Relaxed structures from a DFT study of these cases:
- a regular Si-Si bond with added F near the interface of Si4O5N2 on Si(001)
- a regular Si-Si bond near the interface of Si4O5N2 on Si(001)

They can include metastable forms and reference structures, such as a clean host or a free molecule. Learned potentials proposed many of the starting structures, and made any amorphous part.

A periodic cell (FH6N22O54Si154, charge +1), relaxed in r2SCAN:
237
Lattice="11.5491 0 0 0 11.5491 0 -0.5436 -0.5228 28.8671" pbc="T T T"
O 10.912 7.291 0.16
O 0.399 11.349 0.299
O 3.308 11.324 0.324
Si 10.305 11.413 0.497
Si 9.298 3.841 0.572
O 5.16 6.021 0.592
Si 4.949 11.248 0.627
Si 2.202 3.556 0.656
Si 4.575 7.529 0.653
Si 5.205 3.282 0.826
Si 9.468 7.441 1
Si 2.274 7.584 1.006
Si 1.849 11.349 1.117
Si 9.561 1.784 1.808
O 5.549 8.066 1.847
Si 5.476 5.233 2.037
Si 1.791 5.523 2.013
Si 9.552 9.574 1.954
Si 5.489 1.454 2.135
Si 1.841 1.824 2.231
Si 9.375 5.513 2.229
Si 5.533 9.659 2.287
Si 1.82 9.418 2.371
Si 7.586 1.716 3.26
Si 11.354 1.856 3.405
Si 7.389 5.604 3.416
Si 11.404 5.554 3.417
Si 7.618 9.649 3.383
Si 3.646 5.556 3.496
Si 11.339 9.451 3.503
Si 3.699 1.72 3.629
Si 3.686 9.563 3.736
Si 7.497 3.647 4.728
Si 7.498 7.608 4.697
Si 7.584 -0.071 4.814
Si 11.357 7.492 4.797
Si 11.364 11.443 4.773
Si 3.697 3.685 4.908
Si 11.379 3.701 4.85
Si 3.695 7.507 4.862
Si 3.641 11.443 5.05
Si 9.412 7.525 6.118
Si 9.48 -0.111 6.184
Si 1.744 3.682 6.228
Si 5.643 3.673 6.206
Si 9.416 3.702 6.153
Si 1.733 7.528 6.174
Si 5.636 7.55 6.169
Si 1.664 11.431 6.247
Si 5.66 11.419 6.217
Si 5.647 5.628 7.543
Si 9.42 5.631 7.53
Si 1.705 9.467 7.523
Si 5.615 9.467 7.539
Si 9.454 9.465 7.49
Si 1.721 1.78 7.602
Si 5.625 1.767 7.58
Si 9.457 1.794 7.555
Si 1.742 5.627 7.57
Si 3.678 1.752 8.905
Si 7.539 1.765 8.923
Si 11.362 1.78 8.948
Si 3.697 5.635 8.905
Si 7.534 5.638 8.937
Si 11.353 5.634 8.919
Si 3.643 9.486 8.856
Si 7.547 9.462 8.879
Si 11.358 9.475 8.896
Si 3.686 3.678 10.244
Si -0.181 -0.165 10.292
Si 3.656 -0.173 10.258
Si 7.53 -0.18 10.254
Si -0.179 3.699 10.283
Si 7.527 3.693 10.256
Si -0.175 7.583 10.277
Si 3.656 7.594 10.251
Si 7.542 7.579 10.288
Si 5.588 -0.183 11.594
Si 9.43 -0.176 11.636
Si 1.771 3.661 11.617
Si 5.603 3.696 11.606
Si 9.434 3.653 11.609
Si 5.58 7.678 11.603
Si 1.759 -0.177 11.661
Si 1.746 7.558 11.663
Si 9.473 7.594 11.653
Si 5.552 5.708 12.831
Si 5.62 1.727 12.929
Si 9.509 5.596 12.882
Si 9.394 1.736 12.992
Si 1.732 1.754 13.025
Si 1.759 5.573 12.969
Si 1.797 9.473 13.074
Si 9.436 9.51 13.071
Si 5.62 9.555 13.098
Si 7.519 5.789 14.045
Si 3.733 1.737 14.308
Si -0.172 5.42 14.31
Si 3.703 5.72 14.304
Si -0.248 1.646 14.351
Si 7.47 1.715 14.38
Si -0.162 9.45 14.39
Si 3.712 9.527 14.51
Si 7.548 9.64 14.521
Si 7.267 3.865 15.262
Si 3.886 3.722 15.546
Si -0.18 7.398 15.514
Si 7.512 7.559 15.595
Si -0.184 -0.211 15.829
Si 3.71 -0.035 15.842
Si 11.13 3.49 15.778
Si 3.77 7.559 15.85
Si 7.61 -0.01 16.081
H 2.408 3.675 16.192
Si 8.976 3.843 16.757
Si 9.455 7.081 16.788
Si 5.639 4.484 16.868
Si 1.678 7.27 16.885
Si 5.77 6.838 16.975
Si 1.717 0.383 17.057
Si 1.413 2.78 17.129
Si 5.56 -0.021 17.337
N 9.248 5.411 17.399
Si 9.681 -0.037 17.509
F 1.786 5.782 17.489
O 8.266 2.734 17.795
O 1.326 8.25 18.13
O 5.324 10.121 18.213
O 6.044 3.963 18.39
N 9.754 7.608 18.426
N 5.625 1.354 18.468
O 1.927 3.4 18.54
O 6.268 7.001 18.527
O 9.491 10.217 18.468
O 10.255 1.113 18.577
Si 6.881 2.589 18.653
Si 9.657 5.975 18.948
Si 1.821 -0.007 19.429
O 11.074 5.379 19.445
Si 9.387 8.921 19.438
N 3.54 -0.096 19.636
O 3.386 8.684 19.6
Si 4.408 9.947 19.574
Si 1.763 8.472 19.673
Si 4.527 1.317 19.846
Si 7.121 7.069 19.915
N 7.798 8.668 20.029
Si 10.817 1.304 20.117
N 0.998 1.453 20.104
O 7.394 2.32 20.148
Si 1.899 2.979 20.123
N 8.449 5.907 20.129
N 1.158 10.062 20.107
O 1.292 7.123 20.528
N 3.469 2.506 20.643
O 7.558 -0.295 20.82
Si 0.415 5.709 20.764
O 10.381 9.009 20.769
O 5.411 9.713 20.815
O 10.107 2.511 20.929
O 1.337 4.325 20.921
O 10.506 -0.022 20.973
H 6.115 6.851 20.953
Si 7.015 9.751 21.087
Si -0.143 10.21 21.231
Si 7.045 1.181 21.277
N 5.366 1.146 21.382
Si 9.005 5.653 21.739
N 10.75 5.878 22.01
H 2.927 0.481 22.137
Si 3.885 1.588 22.136
Si 9.229 2.689 22.309
O 8.605 4.172 22.252
O 7.98 1.66 22.501
O 8.1 6.725 22.543
O 7.312 9.286 22.619
O 0.51 10.385 22.708
Si 7.227 7.827 23.331
O 5.641 7.436 23.37
O 10.174 2.461 23.584
O 3.946 2.046 23.691
H 1.234 4.708 23.747
Si 10.966 6.173 23.708
O 10.81 7.759 24.055
Si 1 10.899 24.199
H 7.069 4.387 24.323
N 0.861 5.467 24.304
O 3.226 8.098 24.341
O 2.51 -0.068 24.396
O 9.645 5.55 24.439
O 0.057 0.573 24.656
Si 4.705 7.514 24.692
N 7.839 7.751 24.926
Si 3.577 1.031 24.956
Si 10.48 1.679 24.965
N 0.876 9.488 25.146
N 7.109 4.953 25.16
Si 8.385 6.084 25.317
Si 10.902 8.757 25.341
O 4.914 0.26 25.438
O 4.598 6.025 25.367
O 9.789 9.922 25.422
O 9.197 0.927 25.604
Si 2.198 8.505 25.553
N 5.379 8.616 25.828
O 10.985 2.799 25.997
Si 1.35 5.55 25.964
Si 7.06 8.829 26.044
N 7.273 10.55 26.029
O 3.025 1.941 26.17
Si 5.731 5.142 26.161
O 1.811 7.077 26.216
Si 8.899 11.016 26.242
O 2.477 4.466 26.387
Si 5.938 -0.085 26.667
O 10.871 7.909 26.71
O 2.962 9.381 26.665
N 5.098 3.67 26.791
N 8.87 6.144 26.942
Si 3.404 3.291 27.024
N 0.011 5.259 27.012
Si 4.457 9.1 27.18
O 6.495 1.296 27.308
Si -0.389 3.624 27.366
O 6.292 6.031 27.41
Si 10.457 6.508 27.424
O 7.459 8.375 27.558
O 9.232 11.009 27.832
Si 6.085 2.754 27.925
Si 7.626 6.786 27.946
N 5.107 10.534 27.891
O 0.734 2.828 28.199
O 4.381 7.885 28.226
O 9.909 3.614 28.355
O 7.444 3.447 28.464
H 1.21 7.311 28.52
N 3.198 2.996 28.739

A periodic cell (FH6N22O54Si154, charge +1), relaxed in r2SCAN:
237
Lattice="11.5491 0 0 0 11.5491 0 -0.5436 -0.5228 28.8671" pbc="T T T"
O 10.909 7.293 0.162
O 0.393 11.347 0.297
O 3.302 11.322 0.322
Si 10.299 11.415 0.493
Si 9.294 3.843 0.574
O 5.152 6.02 0.59
Si 4.944 11.246 0.627
Si 2.195 3.554 0.65
Si 4.569 7.529 0.652
Si 5.199 3.282 0.825
Si 9.463 7.442 1.001
Si 2.268 7.584 1.006
Si 1.843 11.347 1.115
Si 9.556 1.784 1.807
O 5.543 8.065 1.846
Si 5.469 5.233 2.035
Si 1.784 5.522 2.011
Si 9.545 9.576 1.952
Si 5.482 1.453 2.133
Si 1.833 1.822 2.228
Si 9.368 5.514 2.23
Si 5.526 9.657 2.287
Si 1.813 9.418 2.372
Si 7.579 1.716 3.258
Si 11.347 1.854 3.406
Si 7.381 5.604 3.416
Si 11.397 5.554 3.418
Si 7.611 9.649 3.384
Si 3.639 5.556 3.495
Si 11.331 9.451 3.504
Si 3.691 1.719 3.626
Si 3.679 9.562 3.736
Si 7.489 3.646 4.727
Si 7.49 7.607 4.699
Si 7.575 -0.071 4.813
Si 11.371 3.7 4.85
Si 11.348 7.492 4.801
Si 11.354 11.442 4.776
Si 3.689 3.684 4.905
Si 3.688 7.506 4.864
Si 3.633 11.443 5.048
Si 9.401 7.524 6.124
Si 9.469 -0.113 6.187
Si 1.736 3.68 6.227
Si 5.633 3.671 6.204
Si 9.407 3.699 6.152
Si 1.726 7.528 6.176
Si 5.63 7.549 6.173
Si 1.657 11.43 6.247
Si 5.651 11.42 6.216
Si 5.639 5.623 7.543
Si 9.409 5.626 7.532
Si 1.699 9.467 7.525
Si 5.608 9.47 7.541
Si 9.437 9.466 7.497
Si 1.713 1.779 7.602
Si 5.615 1.768 7.58
Si 9.445 1.793 7.558
Si 1.734 5.624 7.569
Si 3.67 1.754 8.907
Si 7.526 1.767 8.927
Si 11.353 1.78 8.947
Si 3.688 5.63 8.905
Si 7.523 5.627 8.94
Si 11.344 5.629 8.917
Si 3.639 9.487 8.858
Si 7.531 9.467 8.894
Si 11.347 9.476 8.893
Si 3.651 7.591 10.248
Si -0.189 -0.165 10.29
Si 3.652 -0.171 10.26
Si 7.515 -0.168 10.271
Si -0.188 3.695 10.285
Si 3.676 3.676 10.251
Si 7.512 3.686 10.272
Si -0.187 7.582 10.268
Si 7.519 7.568 10.286
Si 5.572 -0.172 11.615
Si 9.429 -0.162 11.641
Si 9.428 3.649 11.614
Si 1.76 3.66 11.622
Si 5.585 3.688 11.625
Si 1.737 7.558 11.648
Si 5.564 7.647 11.616
Si 9.456 7.594 11.634
Si 1.753 -0.173 11.657
Si 9.479 5.604 12.867
Si 5.51 5.686 12.873
Si 1.738 1.75 13.031
Si 5.586 1.733 12.97
Si 9.408 1.741 13.018
Si 1.743 5.583 12.959
Si 9.413 9.507 13.049
Si 1.792 9.471 13.058
Si 5.619 9.538 13.084
Si 7.502 5.778 14.05
Si -0.198 5.442 14.278
Si 3.647 5.676 14.343
Si -0.182 9.451 14.349
Si -0.216 1.675 14.38
Si 7.469 1.717 14.379
Si 3.698 1.777 14.365
Si 3.717 9.495 14.485
Si 7.539 9.631 14.516
Si 7.307 3.855 15.279
Si -0.207 7.417 15.492
Si 7.5 7.554 15.595
Si 3.685 3.729 15.703
Si -0.213 -0.233 15.806
Si 3.741 -0.083 15.816
Si 11.194 3.545 15.791
Si 3.764 7.543 15.847
Si 7.609 -0.012 16.067
Si 9.019 3.854 16.762
Si 5.629 4.445 16.828
Si 9.445 7.094 16.791
H 1.692 1.721 16.935
Si 1.656 7.311 16.854
Si 1.733 0.115 17.032
Si 1.722 3.452 16.971
Si 5.766 6.804 16.97
Si 5.574 -0.031 17.334
N 9.258 5.426 17.402
Si 9.667 -0.04 17.496
F 1.704 5.788 17.458
O 8.29 2.75 17.798
O 1.324 8.253 18.133
O 5.341 10.115 18.216
O 6.042 3.957 18.37
N 9.765 7.621 18.428
O 10.252 1.114 18.546
N 5.639 1.349 18.458
O 6.269 6.981 18.521
O 9.475 10.224 18.466
Si 6.894 2.596 18.638
O 2.024 3.511 18.553
Si 9.669 5.987 18.948
Si 1.837 -0.02 19.428
O 11.086 5.387 19.443
Si 9.382 8.929 19.437
N 3.553 -0.092 19.626
O 3.392 8.685 19.589
Si 4.42 9.946 19.57
Si 1.772 8.47 19.678
Si 4.544 1.32 19.837
Si 7.121 7.06 19.908
N 1.023 1.475 20.015
N 7.793 8.661 20.025
Si 10.837 1.323 20.069
O 7.404 2.317 20.135
Si 1.927 3 20.1
N 8.458 5.91 20.127
N 1.173 10.058 20.123
O 1.303 7.12 20.529
N 3.483 2.506 20.638
O 7.565 -0.303 20.812
Si 0.421 5.707 20.77
O 10.374 9.033 20.77
O 5.411 9.712 20.82
O 10.543 0.005 20.944
O 10.135 2.523 20.901
O 1.338 4.32 20.928
H 6.119 6.841 20.949
Si 7.016 9.745 21.085
Si -0.14 10.223 21.23
Si 7.06 1.178 21.263
N 5.38 1.145 21.375
Si 9.01 5.652 21.736
N 10.755 5.882 22.011
H 2.939 0.477 22.126
Si 3.898 1.585 22.128
O 8.623 4.165 22.24
Si 9.255 2.684 22.285
O 8.008 1.652 22.479
O 8.098 6.716 22.544
O 7.317 9.28 22.616
O 0.495 10.4 22.713
Si 7.228 7.823 23.33
O 5.641 7.436 23.368
O 10.197 2.451 23.564
O 3.953 2.042 23.684
Si 10.966 6.173 23.711
H 1.228 4.701 23.753
O 10.81 7.758 24.058
Si 0.998 10.904 24.205
H 7.071 4.381 24.327
N 0.862 5.467 24.305
O 3.226 8.097 24.338
O 2.512 -0.066 24.389
O 9.644 5.548 24.438
O 0.063 0.577 24.676
Si 4.705 7.513 24.691
N 7.839 7.749 24.925
Si 3.579 1.031 24.952
Si 10.478 1.683 24.959
N 0.877 9.488 25.144
N 7.109 4.952 25.16
Si 8.385 6.083 25.317
Si 10.902 8.759 25.342
O 4.913 0.26 25.438
O 4.599 6.024 25.365
O 9.789 9.924 25.419
O 9.191 0.929 25.587
Si 2.199 8.506 25.55
N 5.379 8.615 25.827
O 10.965 2.81 25.992
Si 1.349 5.551 25.965
Si 7.06 8.829 26.043
N 7.271 10.55 26.026
O 3.024 1.944 26.161
Si 5.731 5.141 26.16
O 1.809 7.079 26.215
Si 8.897 11.021 26.235
O 2.476 4.468 26.387
Si 5.936 -0.086 26.667
O 10.869 7.913 26.713
O 2.963 9.382 26.661
N 5.097 3.67 26.79
N 8.87 6.145 26.941
Si 3.402 3.291 27.021
N 0.009 5.262 27.013
Si 4.456 9.098 27.179
O 6.493 1.296 27.308
Si -0.396 3.627 27.364
O 6.291 6.032 27.409
Si 10.456 6.511 27.426
O 7.459 8.376 27.557
O 9.231 11.021 27.826
Si 6.083 2.754 27.925
Si 7.624 6.786 27.946
N 5.105 10.533 27.891
O 0.73 2.827 28.189
O 4.377 7.884 28.224
O 9.908 3.62 28.361
O 7.442 3.447 28.463
H 1.204 7.313 28.52
N 3.193 2.994 28.736

A periodic cell (FH6N22O54Si154, charge +1), relaxed in r2SCAN:
237
Lattice="11.5491 0 0 0 11.5491 0 -0.5436 -0.5228 28.8671" pbc="T T T"
O 10.913 7.296 0.173
O 3.306 11.332 0.325
O 0.399 11.359 0.301
Si 10.305 11.422 0.501
Si 9.297 3.844 0.567
O 5.147 6.027 0.592
Si 4.948 11.255 0.626
Si 2.195 3.561 0.665
Si 4.572 7.539 0.654
Si 5.194 3.282 0.832
Si 9.468 7.454 1.01
Si 2.272 7.596 1.012
Si 1.849 11.358 1.12
Si 9.562 1.793 1.811
O 5.551 8.074 1.843
Si 5.471 5.239 2.034
Si 1.793 5.534 2.018
Si 9.554 9.587 1.961
Si 5.487 1.457 2.141
Si 1.839 1.83 2.24
Si 9.382 5.518 2.226
Si 5.535 9.667 2.285
Si 1.82 9.43 2.377
Si 7.586 1.726 3.262
Si 11.352 1.865 3.412
Si 7.391 5.61 3.409
Si 11.406 5.566 3.422
Si 7.618 9.661 3.386
Si 3.648 5.569 3.5
Si 11.341 9.464 3.512
Si 3.699 1.729 3.634
Si 3.69 9.576 3.738
Si 7.496 3.659 4.728
Si 7.5 7.617 4.694
Si 7.583 -0.059 4.817
Si 11.358 7.506 4.804
Si 11.362 11.456 4.783
Si 3.697 3.697 4.909
Si 11.38 3.713 4.853
Si 3.698 7.521 4.865
Si 3.643 11.454 5.056
Si 9.409 7.541 6.123
Si 5.661 -0.112 6.224
Si 9.476 -0.097 6.192
Si 1.746 3.695 6.23
Si 5.642 3.687 6.206
Si 9.415 3.715 6.153
Si 1.736 7.544 6.178
Si 5.641 7.566 6.171
Si 1.667 -0.104 6.254
Si 5.648 5.641 7.541
Si 9.42 5.643 7.53
Si 1.709 9.482 7.53
Si 5.62 9.485 7.544
Si 9.446 9.481 7.5
Si 1.724 1.796 7.607
Si 5.627 1.788 7.586
Si 9.456 1.811 7.56
Si 1.745 5.641 7.571
Si 3.681 1.774 8.912
Si 7.54 1.793 8.931
Si 11.363 1.798 8.95
Si 3.699 5.65 8.906
Si 7.534 5.65 8.935
Si 11.354 5.649 8.916
Si 3.651 9.504 8.862
Si 7.541 9.486 8.899
Si 11.357 9.493 8.896
Si 3.665 -0.153 10.264
Si -0.177 -0.147 10.293
Si 7.526 -0.144 10.27
Si -0.176 3.717 10.285
Si 3.69 3.699 10.253
Si 7.529 3.717 10.273
Si -0.176 7.599 10.27
Si 3.662 7.608 10.251
Si 7.531 7.584 10.286
Si 5.586 -0.148 11.619
Si 9.438 -0.135 11.639
Si 1.771 3.685 11.621
Si 5.604 3.713 11.622
Si 9.444 3.688 11.621
Si 9.467 7.614 11.635
Si 5.578 7.659 11.616
Si 1.767 -0.154 11.66
Si 1.747 7.581 11.651
Si 9.508 5.639 12.891
Si 5.527 5.702 12.88
Si 1.752 1.776 13.026
Si 5.604 1.763 12.97
Si 9.412 1.775 13.009
Si 1.757 5.608 12.96
Si 9.419 9.53 13.04
Si 1.804 9.491 13.066
Si 5.639 9.552 13.076
Si 7.52 5.788 14.057
Si -0.161 5.489 14.312
Si 3.658 5.68 14.344
Si -0.185 9.496 14.343
Si -0.213 1.734 14.358
Si 7.483 1.734 14.385
Si 3.714 1.817 14.358
Si 3.746 9.509 14.479
Si 7.553 9.636 14.516
Si 7.326 3.869 15.293
Si -0.179 7.469 15.526
Si 7.527 7.559 15.602
Si 3.679 3.756 15.723
Si -0.232 -0.155 15.773
Si 3.759 -0.041 15.788
Si 11.211 3.584 15.796
Si 3.809 7.523 15.839
Si 7.611 -0.011 16.065
Si 9.037 3.865 16.782
Si 5.639 4.444 16.833
Si 9.469 7.099 16.809
Si 1.707 7.823 16.837
Si 1.738 0.042 16.993
H 1.733 1.75 16.979
Si 1.72 3.353 16.981
Si 5.8 6.8 16.976
F 1.786 9.492 16.98
Si 5.574 -0.039 17.324
N 9.311 5.431 17.429
Si 9.663 -0.031 17.49
O 8.294 2.759 17.807
O 5.334 10.099 18.197
O 6.038 3.946 18.376
O 1.416 7.529 18.397
N 9.791 7.633 18.437
O 10.237 1.12 18.545
N 5.643 1.334 18.455
O 6.293 6.967 18.528
O 9.495 10.224 18.458
Si 6.894 2.588 18.642
O 1.96 3.631 18.566
Si 9.726 6.003 18.975
Si 1.838 -0.073 19.381
Si 9.39 8.934 19.439
O 11.148 5.438 19.495
N 3.55 -0.128 19.617
O 3.413 8.64 19.577
Si 4.424 9.916 19.559
Si 4.539 1.292 19.825
Si 1.82 8.3 19.779
Si 7.149 7.05 19.912
N 1.038 1.451 19.962
N 7.801 8.66 20.017
N 1.178 9.947 20.037
Si 10.853 1.301 20.058
O 7.4 2.304 20.139
Si 1.919 2.995 20.084
N 8.495 5.914 20.136
N 3.482 2.491 20.604
O 7.564 -0.316 20.811
O 1.356 7.09 20.823
O 10.37 9.005 20.78
O 5.415 9.693 20.81
O 10.598 -0.038 20.911
O 10.144 2.481 20.914
Si 0.443 5.678 20.867
O 1.329 4.264 20.987
H 6.146 6.826 20.951
Si 7.019 9.731 21.082
Si -0.099 10.169 21.193
Si 7.052 1.162 21.264
N 5.369 1.125 21.369
Si 9.006 5.627 21.753
H 2.913 0.487 22.11
Si 3.886 1.582 22.111
N 10.737 5.833 22.059
O 8.599 4.136 22.227
Si 9.248 2.663 22.286
O 8.003 1.627 22.481
O 8.09 6.687 22.563
O 7.317 9.259 22.612
O 0.569 10.364 22.662
Si 7.225 7.807 23.336
O 5.637 7.425 23.374
O 10.181 2.46 23.575
O 3.946 2.04 23.668
Si 10.951 6.149 23.745
H 1.187 4.655 23.793
O 10.796 7.737 24.08
Si 1.013 10.885 24.17
N 0.856 5.451 24.324
O 3.225 8.094 24.34
O 2.518 -0.072 24.385
H 7.067 4.374 24.353
O 9.631 5.524 24.472
O 0.052 0.552 24.605
Si 4.703 7.513 24.697
Si 3.58 1.034 24.943
N 7.833 7.745 24.933
Si 10.496 1.671 24.95
N 0.874 9.481 25.127
N 7.1 4.95 25.182
Si 8.375 6.08 25.338
O 4.919 0.272 25.432
O 4.593 6.03 25.384
Si 10.901 8.752 25.351
O 9.788 9.917 25.43
Si 2.195 8.502 25.548
O 9.216 0.927 25.605
N 5.376 8.624 25.826
O 11.028 2.783 25.981
Si 1.347 5.548 25.98
Si 7.057 8.834 26.045
N 7.274 10.556 26.027
O 3.024 1.948 26.153
Si 5.723 5.147 26.18
O 1.805 7.078 26.219
Si 8.902 11.019 26.245
O 2.473 4.468 26.407
Si 5.939 -0.077 26.665
O 10.876 7.914 26.727
O 2.955 9.384 26.658
N 5.091 3.672 26.803
Si 3.399 3.287 27.028
N 0.002 5.256 27.023
N 8.865 6.155 26.96
Si 4.451 9.108 27.177
O 6.498 1.303 27.309
Si -0.393 3.614 27.356
O 6.287 6.04 27.425
Si 10.455 6.511 27.437
O 7.451 8.386 27.563
O 9.229 11.015 27.836
Si 6.077 2.755 27.935
N 5.101 10.544 27.886
Si 7.619 6.8 27.96
O 0.716 2.83 28.218
O 4.374 7.896 28.225
O 9.876 3.584 28.306
O 7.421 3.459 28.492
H 1.206 7.324 28.526
N 3.187 2.987 28.742

A periodic cell (FH6N22O54Si154, charge +2, net moment 1 μB), relaxed in r2SCAN:
237
Lattice="11.5491 0 0 0 11.5491 0 -0.5436 -0.5228 28.8671" pbc="T T T"
O 10.908 7.292 0.161
O 0.39 11.345 0.317
O 3.303 11.326 0.348
Si 10.293 11.418 0.489
Si 2.194 3.55 0.64
Si 9.291 3.845 0.567
O 5.156 6.018 0.599
Si 4.576 7.529 0.65
Si 4.948 11.257 0.62
Si 5.199 3.278 0.812
Si 9.461 7.44 0.992
Si 2.272 7.58 1.001
Si 1.84 11.348 1.124
Si 9.551 1.787 1.811
O 5.552 8.073 1.84
Si 5.472 5.23 2.04
Si 1.784 5.52 2.019
Si 9.536 9.573 1.953
Si 5.488 1.461 2.144
Si 1.827 1.83 2.243
Si 9.368 5.515 2.23
Si 5.529 9.657 2.301
Si 1.808 9.404 2.381
Si 7.584 1.716 3.266
Si 11.34 1.855 3.408
Si 11.394 5.55 3.417
Si 7.385 5.598 3.418
Si 7.612 9.65 3.393
Si 3.638 5.544 3.495
Si 11.321 9.457 3.503
Si 3.692 1.717 3.626
Si 3.672 9.558 3.74
Si 7.489 3.647 4.735
Si 7.491 7.605 4.701
Si 7.578 -0.071 4.822
Si 11.35 7.492 4.8
Si 11.353 11.441 4.784
Si 3.687 3.681 4.917
Si 11.368 3.703 4.858
Si 3.691 7.496 4.869
Si 3.636 11.437 5.055
Si 9.401 7.526 6.123
Si 9.467 -0.11 6.195
Si 1.734 3.678 6.231
Si 5.635 3.668 6.208
Si 9.407 3.698 6.158
Si 1.725 7.528 6.175
Si 5.632 7.548 6.174
Si 1.655 11.432 6.25
Si 5.653 11.421 6.222
Si 5.634 5.622 7.544
Si 9.411 5.627 7.532
Si 1.704 9.466 7.526
Si 5.609 9.47 7.543
Si 9.44 9.466 7.499
Si 1.713 1.779 7.607
Si 5.614 1.768 7.586
Si 9.446 1.795 7.564
Si 1.735 5.624 7.57
Si 3.669 1.754 8.911
Si 7.526 1.767 8.93
Si 11.352 1.78 8.95
Si 3.687 5.632 8.907
Si 7.523 5.63 8.938
Si 11.344 5.632 8.917
Si 3.641 9.486 8.861
Si 7.532 9.467 8.895
Si 11.348 9.476 8.892
Si 3.651 7.59 10.249
Si -0.185 -0.166 10.29
Si 3.653 -0.171 10.261
Si 7.516 -0.168 10.271
Si -0.186 3.697 10.284
Si 3.674 3.677 10.251
Si 7.51 3.689 10.27
Si -0.184 7.582 10.267
Si 7.519 7.568 10.284
Si 5.572 -0.172 11.616
Si 9.431 -0.163 11.64
Si 1.76 3.661 11.624
Si 5.585 3.691 11.624
Si 9.429 3.65 11.611
Si 1.737 7.559 11.65
Si 5.565 7.648 11.616
Si 9.456 7.595 11.632
Si 1.754 -0.174 11.658
Si 9.479 5.606 12.863
Si 5.508 5.687 12.872
Si 1.739 1.75 13.03
Si 5.587 1.736 12.968
Si 9.409 1.742 13.014
Si 1.743 5.584 12.959
Si 9.415 9.507 13.047
Si 1.794 9.471 13.059
Si 5.62 9.537 13.084
Si 7.501 5.779 14.048
Si -0.199 5.442 14.278
Si 3.646 5.678 14.344
Si -0.182 9.452 14.349
Si -0.216 1.675 14.379
Si 7.47 1.718 14.377
Si 3.699 1.778 14.365
Si 3.717 9.496 14.487
Si 7.54 9.633 14.515
Si 7.308 3.856 15.276
Si -0.207 7.418 15.49
Si 7.5 7.555 15.592
Si 3.686 3.73 15.701
Si -0.211 -0.232 15.804
Si 3.741 -0.081 15.815
Si 11.195 3.546 15.789
Si 3.764 7.543 15.847
Si 7.61 -0.011 16.066
Si 9.019 3.854 16.763
Si 5.631 4.446 16.826
Si 9.445 7.093 16.791
H 1.693 1.722 16.931
Si 1.655 7.309 16.854
Si 1.734 0.118 17.032
Si 1.723 3.459 16.972
Si 5.767 6.806 16.97
Si 5.574 -0.03 17.335
N 9.259 5.426 17.399
F 1.703 5.779 17.443
Si 9.669 -0.039 17.496
O 8.289 2.748 17.792
O 1.323 8.246 18.133
O 5.341 10.115 18.211
O 6.044 3.957 18.366
N 9.763 7.621 18.425
O 10.254 1.115 18.542
N 5.64 1.35 18.456
O 6.271 6.981 18.518
O 9.474 10.223 18.461
Si 6.894 2.596 18.638
O 2.025 3.512 18.552
Si 9.669 5.987 18.948
Si 1.838 -0.02 19.43
O 11.088 5.389 19.44
Si 9.38 8.93 19.436
N 3.554 -0.092 19.623
O 3.393 8.685 19.583
Si 4.42 9.945 19.568
Si 1.773 8.469 19.679
Si 4.544 1.32 19.837
Si 7.121 7.061 19.908
N 1.024 1.475 20.012
N 7.792 8.662 20.023
Si 10.838 1.324 20.068
O 7.405 2.318 20.133
Si 1.928 3.001 20.1
N 8.458 5.911 20.125
N 1.174 10.057 20.121
O 1.304 7.119 20.529
N 3.484 2.506 20.637
O 7.566 -0.303 20.809
Si 0.422 5.707 20.768
O 10.374 9.032 20.766
O 5.411 9.712 20.818
O 10.544 0.005 20.941
O 10.135 2.524 20.898
O 1.338 4.32 20.927
H 6.117 6.84 20.948
Si 7.016 9.746 21.083
Si -0.141 10.222 21.227
Si 7.061 1.177 21.262
N 5.381 1.145 21.374
Si 9.01 5.651 21.734
N 10.755 5.882 22.009
H 2.939 0.478 22.127
Si 3.899 1.586 22.126
O 8.622 4.165 22.241
Si 9.255 2.684 22.282
O 8.01 1.651 22.478
O 8.099 6.713 22.547
O 7.317 9.28 22.615
O 0.493 10.397 22.712
Si 7.228 7.823 23.326
O 5.64 7.436 23.369
O 10.198 2.452 23.56
O 3.954 2.04 23.685
H 1.253 4.724 23.741
Si 10.966 6.171 23.707
O 10.807 7.756 24.059
Si 0.996 10.902 24.2
H 7.068 4.384 24.323
N 0.862 5.468 24.306
O 3.224 8.1 24.343
O 2.511 -0.071 24.389
O 9.648 5.545 24.442
O 0.063 0.574 24.677
Si 4.703 7.516 24.687
Si 3.577 1.027 24.946
N 7.838 7.748 24.925
Si 10.478 1.682 24.952
N 0.874 9.488 25.146
N 7.108 4.95 25.159
Si 8.386 6.082 25.311
Si 10.9 8.757 25.34
O 4.91 0.257 25.441
O 4.596 6.027 25.366
O 9.787 9.922 25.421
O 9.19 0.931 25.587
Si 2.195 8.507 25.553
N 5.378 8.617 25.827
O 10.964 2.807 25.99
Si 1.349 5.554 25.963
Si 7.061 8.828 26.04
N 7.272 10.549 26.03
O 3.023 1.939 26.162
Si 5.73 5.144 26.154
O 1.81 7.08 26.223
Si 8.898 11.022 26.229
O 2.474 4.469 26.393
Si 5.938 -0.086 26.662
O 10.867 7.915 26.715
O 2.958 9.382 26.669
N 5.095 3.671 26.788
N 8.867 6.142 26.94
Si 3.401 3.289 27.009
N 0.009 5.262 27.014
Si 4.454 9.099 27.175
O 6.495 1.294 27.309
Si -0.399 3.628 27.355
O 6.286 6.028 27.413
Si 10.454 6.511 27.421
O 7.455 8.375 27.558
O 9.235 11.024 27.825
Si 6.084 2.754 27.912
Si 7.621 6.785 27.938
N 5.102 10.535 27.894
O 0.725 2.826 28.19
O 4.378 7.889 28.229
O 9.909 3.617 28.361
O 7.436 3.449 28.466
H 1.202 7.313 28.519
N 3.192 2.989 28.735
